Relaxed structures from a DFT study of an interstitial O2 molecule in amorphous In-Ga-Zn oxide (In:Ga:Zn = 3:1:1)

They can include metastable forms and reference structures, such as a clean host or a free molecule. Learned potentials proposed many of the starting structures, and made any amorphous part.

A periodic cell (Ga14In42O100Zn14, charge -2), relaxed in HSE06:
170
Lattice="12.9744 0 0 0 12.9744 0 0 0 12.9744" pbc="T T T"
Ga 11.875 4.236 0.023
O 8.947 6.694 0.038
O 3.026 7.742 0.255
O 1.52 0.753 0.355
O 1.576 3.661 0.411
O 4.466 0.407 0.533
In 3.207 2.07 0.507
O 9.972 4.186 0.494
O 7.995 1.575 0.599
O 5.163 3.183 0.629
In 1.242 6.662 0.554
O 11.843 2.44 0.699
In 10.454 11.745 0.77
O 2.361 4.687 1.076
O 12.711 5.375 1.094
O 12.329 10.693 1.084
O 5.969 7.527 1.233
In 9.889 2.177 1.293
In 0.992 12.025 1.253
Zn 4.987 5.056 1.363
In 6.322 9.664 1.432
O 2.389 10.581 1.449
Zn 8.957 5.435 1.611
O 11.187 7.674 1.708
In 6.947 2.922 1.793
O 6.975 5 1.818
Zn 4.04 7.521 1.923
O 9.517 10.474 2.171
O 6.729 11.646 2.228
O 10.259 0.266 2.251
In 5.202 12.968 2.339
O 0.866 7.498 2.524
In 12.53 9.102 2.512
O 3.02 2.174 2.586
Zn 12.063 6.097 2.705
O 4.43 9.283 2.714
O 3.935 5.779 2.811
O 8.824 3.01 2.89
Zn 6.939 6.842 2.889
O 8.923 6.65 3.105
O 5.953 1.71 3.176
In 2.571 4.105 3.159
O 7.165 8.981 3.245
Ga 3.058 10.427 3.222
O 0.478 12.784 3.167
In 8.563 11.997 3.252
O 3.572 12.253 3.414
In 9.268 8.835 3.573
Zn 11.613 0.452 3.676
O 1.264 10.053 3.873
In 2.12 0.886 3.969
O 11.226 4.917 3.973
O 0.969 5.061 3.999
Zn 1.533 6.844 4.242
O 11.352 8.811 4.195
Zn 5.393 8.803 4.393
O 6.021 6.875 4.629
O 8.504 0.483 4.734
Ga 5.186 2.349 4.687
O 4.13 3.859 4.775
O 11.275 1.986 4.893
In 9.149 2.487 4.861
O 1.405 2.613 4.88
In 9.713 5.93 4.921
O 8.994 10.638 4.861
Ga 0.379 11.366 4.917
In 12.617 3.772 5.035
O 3.222 7.474 4.958
O 11.625 11.948 4.955
O 3.794 10.226 5.175
O 3.879 1.248 5.351
In 4.366 5.824 5.377
Zn 4.235 12.275 5.398
O 8.962 7.82 5.518
O 1.64 12.494 5.648
O 8.558 4.382 5.73
O 6.633 2.467 5.82
In 2.162 9.038 5.896
Zn 7.441 10.515 5.915
O 6.071 11.911 5.906
O 0.747 7.411 6.097
In 11.799 8.259 6.112
O 6.236 9.066 6.339
In 7.217 7.229 6.389
O 0.376 10.099 6.385
In 10.269 11.345 6.401
In 7.413 0.497 6.55
In 2.804 2.843 6.472
O 11.048 6.364 6.526
Ga 7.03 4.03 6.733
O 2.633 4.99 6.88
O 5.929 5.546 6.949
In 11.457 1.462 7.058
O 9.294 1.815 7.057
O 12.372 3.338 7.071
In 4.822 10.275 7.216
O 8.407 11.67 7.362
Ga 2.053 12.709 7.431
Zn 1.165 6.14 7.533
O 10.913 9.619 7.472
O 3.812 12.117 7.492
O 1.792 1.497 7.712
O 3.171 9.163 7.711
O 4.404 3.322 7.846
O 11.474 12.465 7.804
O 8.105 6.63 8.199
O 6.486 0.758 8.416
In 10.184 6.238 8.361
In 12.768 10.426 8.374
O 7.227 3.586 8.513
Ga 3.356 4.753 8.654
O 12.769 5.762 8.833
O 1.364 11.692 8.826
Ga 5.602 2.413 9.035
O 2.787 6.617 9.044
In 9.194 2.554 9.061
O 5.815 10.635 9.1
O 11.374 1.859 9.215
In 12.431 3.737 9.173
Ga 2.466 8.437 9.196
In 6.603 5.688 9.317
Zn 10.129 9.351 9.312
In 7.74 11.829 9.35
In 4.826 12.567 9.315
O 10.253 4.44 9.355
O 0.664 8.707 9.362
O 1.822 3.854 9.497
Zn 2.338 1.953 9.571
O 4.131 1.413 9.66
O 10.809 7.647 9.69
O 9.013 0.401 9.883
O 4.702 4.966 9.953
O 8.518 10.034 10.044
In 11.033 12.861 10.016
O 11.548 10.762 10.069
In 12.697 7.007 10.474
O 1.06 0.835 10.57
O 5.827 7.455 10.576
Ga 1.798 12.143 10.604
O 3.462 8.81 10.72
O 6.208 2.65 10.84
O 3.568 11.777 10.822
In 5.696 9.478 10.863
O 6.465 12.554 10.977
O 9.119 2.723 11.126
O 7.561 5.401 11.092
In 3.776 6.676 11.173
O 12.832 3.518 11.377
Ga 1.728 4.111 11.441
In 9.442 4.776 11.448
O 1.71 5.955 11.525
In 7.694 1.233 11.56
O 3.312 3.114 11.623
Ga 5.066 3.788 11.724
O 11.277 5.886 11.832
Ga 8.792 10.017 11.889
In 12.328 10.013 11.895
O 1.227 10.926 11.891
O 11.629 12.762 12.075
In 12.905 1.453 12.214
Zn 4.96 12.198 12.185
O 12.948 8.062 12.289
O 10.405 9.17 12.265
O 5.027 5.556 12.447
In 6.919 6.876 12.441
O 7.27 9.147 12.419
O 8.953 11.74 12.396
In 2.903 9.748 12.581
O 4.952 10.276 12.723
Ga 10.673 7.409 12.94
